Relaxed structures: Fm-3m Pt(111) on R-3m PtCoO2(01-12)

8 cells of Pt(111) on 3 of PtCoO2(01-12), with [10-1] along [2-1-10]; the film is strained by +1.2% and −4.2% in the plane and +2.1% along its normal. The learned potential PET-MAD placed the film on the substrate, for up to three pairs of terminations. DFT then relaxed up to 6 Å on each side of the interface, with the rest of the substrate held and the rest of the film rigid, and the same atoms of each slab alone.

The interface (Co15O30Pt63), relaxed in r2SCAN+rVV10:
108
Lattice="2.8154 0 0 0 18.4746 0 0 0 38.4" pbc="T T F"
O 1.41 2.413 7.253
O 1.41 8.571 7.253
O 1.41 14.73 7.253
Pt 1.409 0.534 7.808
Co 0.003 3.49 7.764
Pt 1.409 6.692 7.808
Co 0.003 9.648 7.764
Pt 1.409 12.851 7.808
Co 0.003 15.806 7.764
O 1.41 4.723 8.22
O 1.41 10.881 8.22
O 1.41 17.039 8.22
O 0.001 3.092 9.568
O 0.001 9.25 9.568
O 0.001 15.408 9.568
Pt 2.814 1.155 10.112
Co 1.408 4.237 10.068
Pt 2.814 7.313 10.112
Co 1.408 10.395 10.068
Pt 2.814 13.471 10.112
Co 1.408 16.554 10.068
O 0.001 5.376 10.606
O 0.001 11.535 10.606
O 0.001 17.693 10.606
O 1.409 3.728 11.896
O 1.409 9.886 11.896
O 1.409 16.044 11.896
Pt 1.408 1.792 12.418
Co 0 4.871 12.418
Pt 1.408 7.95 12.418
Co 0 11.029 12.418
Pt 1.408 14.108 12.418
Co 0 17.187 12.418
O 1.403 18.34 12.921
O 1.417 6.022 12.952
O 1.403 12.178 12.951
O 0.063 4.359 14.24
O 2.788 10.521 14.246
O 2.779 16.681 14.218
Pt 0.003 2.429 14.749
Pt 0.041 8.577 14.749
Pt 2.769 14.74 14.727
Co 1.365 17.835 14.731
Co 1.494 5.503 14.789
Co 1.364 11.678 14.794
O 2.769 0.502 15.261
O 0.095 6.649 15.309
O 2.765 12.826 15.292
O 1.325 17.327 16.507
O 1.594 4.954 16.605
O 1.313 11.185 16.629
Pt 1.484 9.219 17.043
Pt 1.297 15.423 16.99
Pt 1.416 2.995 17.085
Co 2.73 18.426 17.085
Co 0.236 6.11 17.174
Co 2.684 12.356 17.196
O 1.311 1.051 17.582
O 1.657 7.289 17.617
O 1.263 13.536 17.609
Pt 2.548 16.47 19.252
Pt 0.758 5.065 19.492
Pt 1.105 0.379 19.559
Pt 2.328 2.81 19.625
Pt 0.911 9.624 19.596
Pt 2.421 11.858 19.635
Pt 2.15 7.31 19.708
Pt 1.061 14.129 19.655
Pt 0.981 17.289 21.698
Pt 2.397 14.999 21.849
Pt 2.378 1.111 21.916
Pt 0.926 3.42 21.925
Pt 2.282 5.711 21.942
Pt 0.837 8.027 21.973
Pt 2.299 10.336 21.951
Pt 0.954 12.662 21.996
Pt 0.944 15.718 24.124
Pt 0.937 1.811 24.225
Pt 2.34 4.124 24.207
Pt 0.915 6.436 24.245
Pt 2.299 8.754 24.231
Pt 0.901 11.08 24.229
Pt 2.335 13.421 24.245
Pt 2.346 17.983 24.163
Pt 0.923 0.267 26.501
Pt 2.33 2.577 26.501
Pt 0.923 4.886 26.501
Pt 2.33 7.195 26.501
Pt 0.923 9.505 26.501
Pt 2.33 11.814 26.501
Pt 0.923 14.123 26.501
Pt 2.33 16.433 26.501
Pt 2.333 1.027 28.799
Pt 0.925 3.336 28.799
Pt 2.333 5.645 28.799
Pt 0.925 7.955 28.799
Pt 2.333 10.264 28.799
Pt 0.925 12.573 28.799
Pt 2.333 14.883 28.799
Pt 0.925 17.192 28.799
Pt 0.926 1.795 31.138
Pt 2.333 4.104 31.138
Pt 0.926 6.414 31.138
Pt 2.333 8.723 31.138
Pt 0.926 11.032 31.138
Pt 2.333 13.342 31.138
Pt 0.926 15.651 31.138
Pt 2.333 17.96 31.138

The strained slab of Fm-3m Pt(111) alone (Pt48), relaxed in r2SCAN+rVV10:
48
Lattice="2.8154 0 0 0 18.4746 0 0 0 25.6" pbc="T T F"
Pt 0.908 0.356 7.051
Pt 2.316 2.665 7.051
Pt 0.908 4.975 7.051
Pt 2.315 7.284 7.051
Pt 0.908 9.594 7.051
Pt 2.315 11.903 7.051
Pt 0.908 14.212 7.051
Pt 2.316 16.521 7.051
Pt 2.326 1.063 9.37
Pt 0.918 3.372 9.37
Pt 2.326 5.681 9.37
Pt 0.918 7.991 9.37
Pt 2.326 10.3 9.37
Pt 0.918 12.609 9.37
Pt 2.326 14.918 9.37
Pt 0.918 17.228 9.37
Pt 0.926 1.791 11.657
Pt 2.334 4.1 11.657
Pt 0.926 6.409 11.657
Pt 2.334 8.719 11.657
Pt 0.927 11.028 11.657
Pt 2.334 13.337 11.657
Pt 0.926 15.647 11.657
Pt 2.334 17.956 11.657
Pt 0.933 0.24 13.944
Pt 2.34 2.549 13.944
Pt 0.933 4.858 13.944
Pt 2.34 7.168 13.944
Pt 0.933 9.477 13.944
Pt 2.34 11.786 13.944
Pt 0.933 14.095 13.944
Pt 2.34 16.405 13.944
Pt 2.343 0.999 16.242
Pt 0.935 3.308 16.242
Pt 2.343 5.618 16.242
Pt 0.935 7.927 16.242
Pt 2.343 10.236 16.242
Pt 0.935 12.546 16.242
Pt 2.343 14.855 16.242
Pt 0.935 17.164 16.242
Pt 0.936 1.767 18.581
Pt 2.344 4.077 18.581
Pt 0.936 6.386 18.581
Pt 2.344 8.695 18.581
Pt 0.936 11.005 18.581
Pt 2.344 13.314 18.581
Pt 0.936 15.623 18.581
Pt 2.344 17.933 18.581
